Relaxed surfaces of SrRuO3 (Pnma)

Miller indices refer to the conventional cell with roughly a = 5.5 Å, b = 7.9 Å, c = 5.6 Å. A slab's termination, or an adsorbate's site, needn't be the most stable one. Unless it was free, the lattice is the bulk crystal's, which may come from another functional.

A (010) slab with N added as an adsorbate (1 N, 12 O, 4 Ru and 4 Sr atoms, net moment 5.8 μB), relaxed in RPBE with the first 10 atoms held:
21
Lattice="5.6466 0 0 0 5.6564 0 0 0 21.6441" pbc="T T F"
O 2.791 3.052 6.454
O 5.615 5.433 6.454
Sr 0.163 2.887 6.656
Sr 2.987 5.597 6.656
O 1.595 1.229 8.201
O 4.418 1.599 8.201
Ru 0 0 8.449
Ru 2.823 2.828 8.449
O 1.228 4.058 8.696
O 4.052 4.427 8.696
O 2.782 2.576 10.348
O 0.043 0.317 10.482
Sr 2.813 0.037 10.661
Sr 5.601 2.886 10.655
O 1.413 4.254 12.214
O 4.238 4.3 12.248
Ru 0.044 0.109 12.424
O 4.2 1.471 12.42
O 1.367 1.364 12.846
Ru 2.883 2.941 12.882
N 2.888 3.124 14.481

A (010) slab with C added as an adsorbate (1 C, 12 O, 4 Ru and 4 Sr atoms, net moment 5.7 μB), relaxed in RPBE with the first 10 atoms held:
21
Lattice="5.6466 0 0 0 5.6564 0 0 0 21.6441" pbc="T T F"
O 2.791 3.052 6.454
O 5.615 5.433 6.454
Sr 0.163 2.887 6.656
Sr 2.987 5.597 6.656
O 1.595 1.229 8.201
O 4.418 1.599 8.201
Ru 0 0 8.449
Ru 2.823 2.828 8.449
O 1.228 4.058 8.696
O 4.052 4.427 8.696
O 2.789 2.566 10.322
O 0.104 0.323 10.519
Sr 2.812 0.03 10.701
Sr 5.606 2.894 10.696
O 1.416 4.268 12.282
O 4.273 4.335 12.317
O 4.214 1.473 12.418
Ru 0.031 0.106 12.467
O 1.351 1.39 12.873
Ru 2.848 2.912 12.927
C 2.927 3.084 14.575

A (010) slab (24 O, 8 Ru and 8 Sr atoms, net moment 13.9 μB), relaxed in RPBE with the first 20 atoms held:
40
Lattice="5.6466 0 0 0 5.6564 0 0 0 29.6395" pbc="T T F"
O 1.36 1.417 6.452
O 4.184 1.411 6.452
Ru 5.566 0.078 6.78
Ru 2.742 2.75 6.78
O 1.341 4.22 6.912
O 4.165 4.265 6.912
Sr 5.528 2.892 8.602
Sr 2.704 5.593 8.602
O 0.11 0.431 8.724
O 2.933 2.397 8.724
O 1.228 4.058 10.448
O 4.052 4.427 10.448
Ru 0 0 10.695
Ru 2.823 2.828 10.695
O 1.595 1.229 10.943
O 4.418 1.599 10.943
Sr 2.979 0.023 12.694
Sr 0.155 2.805 12.694
O 2.782 3.168 12.694
O 5.605 5.317 12.694
O 1.602 1.221 14.456
O 4.426 1.607 14.456
Ru 5.644 0.001 14.695
Ru 2.821 2.827 14.695
O 1.219 4.051 14.934
O 4.042 4.434 14.934
O 0.027 0.292 16.687
O 2.85 2.536 16.687
Sr 5.489 2.845 16.67
Sr 2.666 5.639 16.67
O 1.174 4.014 18.53
O 3.997 4.471 18.53
Ru 5.643 0.006 18.733
Ru 2.819 2.822 18.733
O 1.618 1.198 18.923
O 4.441 1.631 18.923
Sr 0.145 2.891 20.531
Sr 2.968 5.594 20.531
O 2.776 3.035 20.73
O 5.599 5.45 20.73

A (010) slab with H added as an adsorbate (1 H, 48 O, 16 Ru and 16 Sr atoms, net moment 26.6 μB), relaxed in RPBE with the first 40 atoms held:
81
Lattice="5.6466 5.6564 0 -5.6466 5.6564 0 0 0 29.6395" pbc="T T F"
O -2.856 3.05 6.406
O 2.791 3.05 6.406
O -0.033 5.435 6.406
O -0.033 11.091 6.406
Sr 0.171 2.895 6.605
Sr -2.652 5.589 6.605
Sr 2.995 5.589 6.605
Sr 0.171 8.552 6.605
O -1.197 1.625 8.191
O -4.02 6.859 8.191
O 1.626 6.859 8.191
O -1.197 7.282 8.191
Ru 0.01 0.011 8.402
Ru -2.814 2.818 8.402
Ru 0.01 5.667 8.402
Ru -2.814 8.474 8.402
O 1.195 4.02 8.62
O -1.629 4.464 8.62
O 4.018 4.464 8.62
O 1.195 9.677 8.62
O 0.042 0.34 10.448
Sr -0.155 2.851 10.448
Sr -2.979 5.633 10.448
Sr 2.668 5.633 10.448
O 0.042 5.996 10.448
O -2.782 8.145 10.448
O 2.865 8.145 10.448
Sr -0.155 8.508 10.448
O 1.228 4.058 12.199
O -1.595 4.427 12.199
O 4.052 4.427 12.199
O 1.228 9.714 12.199
Ru 0 0 12.447
Ru -2.823 2.828 12.447
Ru 2.823 2.828 12.447
Ru 0 5.656 12.447
O -1.228 1.599 12.694
O -4.052 6.886 12.694
O 1.595 6.886 12.694
O -1.228 7.255 12.694
O -2.878 3.161 14.437
O 2.756 3.2 14.441
O 0.009 5.299 14.446
Sr 0.147 8.457 14.436
O -0.035 10.96 14.436
Sr 0.156 2.799 14.454
Sr -2.657 5.689 14.451
Sr 2.959 5.69 14.461
O -1.264 7.227 16.055
O -1.241 1.569 16.181
O -4.07 6.916 16.168
O 1.577 6.882 16.267
Ru -2.838 2.843 16.426
Ru -2.817 8.475 16.45
Ru 0.006 11.296 16.424
Ru -0.01 5.657 16.462
O -1.587 4.404 16.686
O 4.08 4.4 16.72
O 1.243 9.72 16.729
O 1.265 4.095 16.82
O 0.124 0.418 18.397
O -0.255 6.077 18.4
O -2.676 8.051 18.395
O 2.999 8.075 18.407
Sr -0.155 2.842 18.456
Sr 2.75 5.64 18.453
Sr -2.901 5.601 18.559
Sr -0.102 8.544 18.552
O 4.136 4.245 20.147
Ru 2.613 2.893 20.298
Ru 0.051 5.582 20.337
Ru 5.557 5.729 20.337
Ru 2.76 8.429 20.349
O 1.346 9.903 20.253
O -1.436 4.209 20.36
O 1.356 4.249 20.544
O 1.331 7.059 20.517
O 1.335 1.455 20.649
O -1.57 6.98 20.725
O 4.161 7.014 20.693
H -1.998 6.564 21.492

A (010) slab with CH3 added as an adsorbate (1 C, 3 H, 48 O, 16 Ru and 16 Sr atoms, net moment 26.3 μB), relaxed in RPBE with the first 40 atoms held:
84
Lattice="5.6466 5.6564 0 -5.6466 5.6564 0 0 0 29.6395" pbc="T T F"
O -2.856 3.05 6.406
O 2.791 3.05 6.406
O -0.033 5.435 6.406
O -0.033 11.091 6.406
Sr 0.171 2.895 6.605
Sr -2.652 5.589 6.605
Sr 2.995 5.589 6.605
Sr 0.171 8.552 6.605
O -1.197 1.625 8.191
O -4.02 6.859 8.191
O 1.626 6.859 8.191
O -1.197 7.282 8.191
Ru 0.01 0.011 8.402
Ru -2.814 2.818 8.402
Ru 0.01 5.667 8.402
Ru -2.814 8.474 8.402
O 1.195 4.02 8.62
O -1.629 4.464 8.62
O 4.018 4.464 8.62
O 1.195 9.677 8.62
O 0.042 0.34 10.448
Sr -0.155 2.851 10.448
Sr -2.979 5.633 10.448
Sr 2.668 5.633 10.448
O 0.042 5.996 10.448
O -2.782 8.145 10.448
O 2.865 8.145 10.448
Sr -0.155 8.508 10.448
O 1.228 4.058 12.199
O -1.595 4.427 12.199
O 4.052 4.427 12.199
O 1.228 9.714 12.199
Ru 0 0 12.447
Ru -2.823 2.828 12.447
Ru 2.823 2.828 12.447
Ru 0 5.656 12.447
O -1.228 1.599 12.694
O -4.052 6.886 12.694
O 1.595 6.886 12.694
O -1.228 7.255 12.694
O 2.772 3.14 14.415
O -2.864 3.195 14.449
O -0.068 5.312 14.443
O -0.004 10.959 14.444
Sr 0.145 2.802 14.456
Sr -2.677 5.687 14.457
Sr 2.984 5.674 14.461
Sr 0.159 8.441 14.469
O -1.246 1.583 16.136
O 1.578 6.907 16.142
O -4.058 6.862 16.232
O -1.246 7.234 16.2
Ru -0.007 5.636 16.448
Ru -2.824 8.463 16.432
Ru 0.007 11.28 16.445
Ru 2.825 8.479 16.455
O 4.042 4.41 16.63
O 1.209 4.043 16.666
O -1.594 4.423 16.773
O 1.233 9.711 16.776
O -2.809 8.239 18.334
O -0.237 0.395 18.423
O 0.226 6.077 18.417
O 2.912 8 18.404
Sr 2.754 5.518 18.533
Sr -0.057 2.869 18.558
Sr -2.928 5.7 18.587
Sr -0.169 8.53 18.581
O -1.481 4.254 20.165
O 1.354 9.882 20.163
Ru 2.759 8.403 20.319
O 1.332 4.257 20.414
O 4.18 4.269 20.426
Ru -0.045 5.717 20.359
Ru 5.564 5.721 20.379
O 1.346 1.403 20.566
Ru 2.752 2.821 20.638
O -1.463 7.06 20.56
O 1.368 7.108 20.703
O 4.175 7.106 20.743
C 2.726 2.983 22.708
H 2.877 4.038 22.963
H 1.75 2.629 23.06
H -2.109 8.018 23.105

A (010) slab with CH3 added as an adsorbate (1 C, 3 H, 48 O, 16 Ru and 16 Sr atoms, net moment 21.7 μB), relaxed in RPBE with the first 40 atoms held:
84
Lattice="5.6466 5.6564 0 -5.6466 5.6564 0 0 0 29.6395" pbc="T T F"
O -2.856 3.05 6.406
O 2.791 3.05 6.406
O -0.033 5.435 6.406
O -0.033 11.091 6.406
Sr 0.171 2.895 6.605
Sr -2.652 5.589 6.605
Sr 2.995 5.589 6.605
Sr 0.171 8.552 6.605
O -1.197 1.625 8.191
O -4.02 6.859 8.191
O 1.626 6.859 8.191
O -1.197 7.282 8.191
Ru 0.01 0.011 8.402
Ru -2.814 2.818 8.402
Ru 0.01 5.667 8.402
Ru -2.814 8.474 8.402
O 1.195 4.02 8.62
O -1.629 4.464 8.62
O 4.018 4.464 8.62
O 1.195 9.677 8.62
O 0.042 0.34 10.448
Sr -0.155 2.851 10.448
Sr -2.979 5.633 10.448
Sr 2.668 5.633 10.448
O 0.042 5.996 10.448
O -2.782 8.145 10.448
O 2.865 8.145 10.448
Sr -0.155 8.508 10.448
O 1.228 4.058 12.199
O -1.595 4.427 12.199
O 4.052 4.427 12.199
O 1.228 9.714 12.199
Ru 0 0 12.447
Ru -2.823 2.828 12.447
Ru 2.823 2.828 12.447
Ru 0 5.656 12.447
O -1.228 1.599 12.694
O -4.052 6.886 12.694
O 1.595 6.886 12.694
O -1.228 7.255 12.694
O -2.891 3.167 14.432
O 2.787 3.19 14.432
O -0.032 5.322 14.426
O -0.037 10.97 14.445
Sr 0.154 2.797 14.467
Sr -2.679 5.685 14.459
Sr 2.98 5.7 14.47
Sr 0.148 8.469 14.45
O -1.259 1.583 16.136
O -4.074 6.923 16.129
O -1.239 7.253 16.133
O 1.566 6.896 16.195
Ru -0.018 5.674 16.438
Ru 2.806 2.841 16.454
Ru 5.628 5.654 16.471
Ru 2.806 8.5 16.458
O 1.209 4.05 16.72
O -1.638 4.446 16.675
O 4.03 4.448 16.756
O 1.202 9.704 16.755
O -0.026 5.923 18.349
O -2.731 8.062 18.333
O 2.966 8.09 18.349
O 0.175 0.466 18.411
Sr -0.135 2.945 18.612
Sr -2.881 5.62 18.611
Sr 2.622 5.638 18.598
Sr -0.138 8.438 18.601
O 4.143 4.262 20.271
Ru 5.551 5.715 20.346
O 1.326 4.258 20.413
O 1.303 9.91 20.355
Ru 2.725 2.815 20.491
O -1.521 4.245 20.458
Ru 2.722 8.474 20.509
O 1.354 1.455 20.647
O 4.169 7.048 20.618
O -1.477 7.078 20.628
O 1.334 7.097 20.625
Ru -0.096 5.692 20.686
C -0.097 5.492 22.753
H 0.105 4.439 22.98
H -1.088 5.791 23.113
H 0.687 6.145 23.156

A (010) slab (48 O, 16 Ru and 16 Sr atoms, net moment 22.6 μB), relaxed in RPBE with the first 40 atoms held:
80
Lattice="5.6466 5.6564 0 -5.6466 5.6564 0 0 0 29.6395" pbc="T T F"
O -2.856 3.05 6.406
O 2.791 3.05 6.406
O -0.033 5.435 6.406
O -0.033 11.091 6.406
Sr 0.171 2.895 6.605
Sr -2.652 5.589 6.605
Sr 2.995 5.589 6.605
Sr 0.171 8.552 6.605
O -1.197 1.625 8.191
O -4.02 6.859 8.191
O 1.626 6.859 8.191
O -1.197 7.282 8.191
Ru 0.01 0.011 8.402
Ru -2.814 2.818 8.402
Ru 0.01 5.667 8.402
Ru -2.814 8.474 8.402
O 1.195 4.02 8.62
O -1.629 4.464 8.62
O 4.018 4.464 8.62
O 1.195 9.677 8.62
O 0.042 0.34 10.448
Sr -0.155 2.851 10.448
Sr -2.979 5.633 10.448
Sr 2.668 5.633 10.448
O 0.042 5.996 10.448
O -2.782 8.145 10.448
O 2.865 8.145 10.448
Sr -0.155 8.508 10.448
O 1.228 4.058 12.199
O -1.595 4.427 12.199
O 4.052 4.427 12.199
O 1.228 9.714 12.199
Ru 0 0 12.447
Ru -2.823 2.828 12.447
Ru 2.823 2.828 12.447
Ru 0 5.656 12.447
O -1.228 1.599 12.694
O -4.052 6.886 12.694
O 1.595 6.886 12.694
O -1.228 7.255 12.694
O -2.895 3.167 14.43
O 2.791 3.191 14.433
O -0.027 5.328 14.427
O -0.038 10.966 14.443
Sr 0.156 2.799 14.464
Sr -2.678 5.684 14.457
Sr 2.977 5.702 14.471
Sr 0.146 8.467 14.452
O -1.259 1.581 16.131
O -4.073 6.922 16.128
O 1.569 6.898 16.222
O -1.232 7.261 16.16
Ru -0.016 5.671 16.434
Ru -2.837 2.843 16.458
Ru 2.806 2.841 16.456
Ru 5.629 5.656 16.465
O 1.215 4.059 16.723
O -1.631 4.446 16.669
O 4.037 4.441 16.761
O 1.212 9.712 16.76
O -2.754 8.058 18.348
O 0.167 0.47 18.411
O -0.036 5.907 18.405
O 2.983 8.097 18.355
Sr -0.128 2.939 18.609
Sr -2.905 5.613 18.581
Sr 2.646 5.643 18.588
Sr -0.148 8.459 18.569
O 4.144 4.264 20.238
Ru 5.557 5.721 20.344
O 1.303 9.912 20.344
O 1.333 4.256 20.417
Ru 2.728 2.815 20.486
O -1.52 4.255 20.462
Ru 2.727 8.483 20.502
Ru -0.096 5.722 20.556
O 1.344 7.106 20.648
O 4.175 7.051 20.615
O 1.36 1.451 20.653
O -1.476 7.096 20.692

A (010) slab with CO added as an adsorbate (1 C, 13 O, 4 Ru and 4 Sr atoms, net moment 5.9 μB), relaxed in RPBE with the first 10 atoms held:
22
Lattice="5.6466 0 0 0 5.6564 0 0 0 21.6441" pbc="T T F"
O 2.791 3.052 6.454
O 5.615 5.433 6.454
Sr 0.163 2.887 6.656
Sr 2.987 5.597 6.656
O 1.595 1.229 8.201
O 4.418 1.599 8.201
Ru 0 0 8.449
Ru 2.823 2.828 8.449
O 1.228 4.058 8.696
O 4.052 4.427 8.696
O 2.849 2.523 10.419
O 0.007 0.378 10.476
Sr 2.753 0.018 10.614
Sr 5.559 2.903 10.618
O 1.342 4.283 12.185
O 4.207 4.323 12.2
Ru 5.608 0.134 12.399
Ru 2.783 2.894 12.61
O 1.367 1.413 12.705
O 4.24 1.441 12.721
C 2.772 3.157 14.438
O 2.767 3.338 15.582

A (010) slab with CO added as an adsorbate (1 C, 13 O, 4 Ru and 4 Sr atoms, net moment 2.7 μB), relaxed in RPBE with the first 10 atoms held:
22
Lattice="5.6466 0 0 0 5.6564 0 0 0 21.6441" pbc="T T F"
O 2.791 3.052 6.454
O 5.615 5.433 6.454
Sr 0.163 2.887 6.656
Sr 2.987 5.597 6.656
O 1.595 1.229 8.201
O 4.418 1.599 8.201
Ru 0 0 8.449
Ru 2.823 2.828 8.449
O 1.228 4.058 8.696
O 4.052 4.427 8.696
Sr 2.687 0.016 10.382
Sr 5.466 2.835 10.382
O 0.013 0.44 10.508
O 2.949 2.419 10.577
O 1.305 4.189 11.836
Ru 5.601 5.477 12.418
Ru 2.767 3.091 12.491
O 4.028 4.478 12.523
O 1.213 1.55 13.027
O 4.631 1.719 13.047
C 0.13 2.213 13.569
O 0.236 3.124 14.374
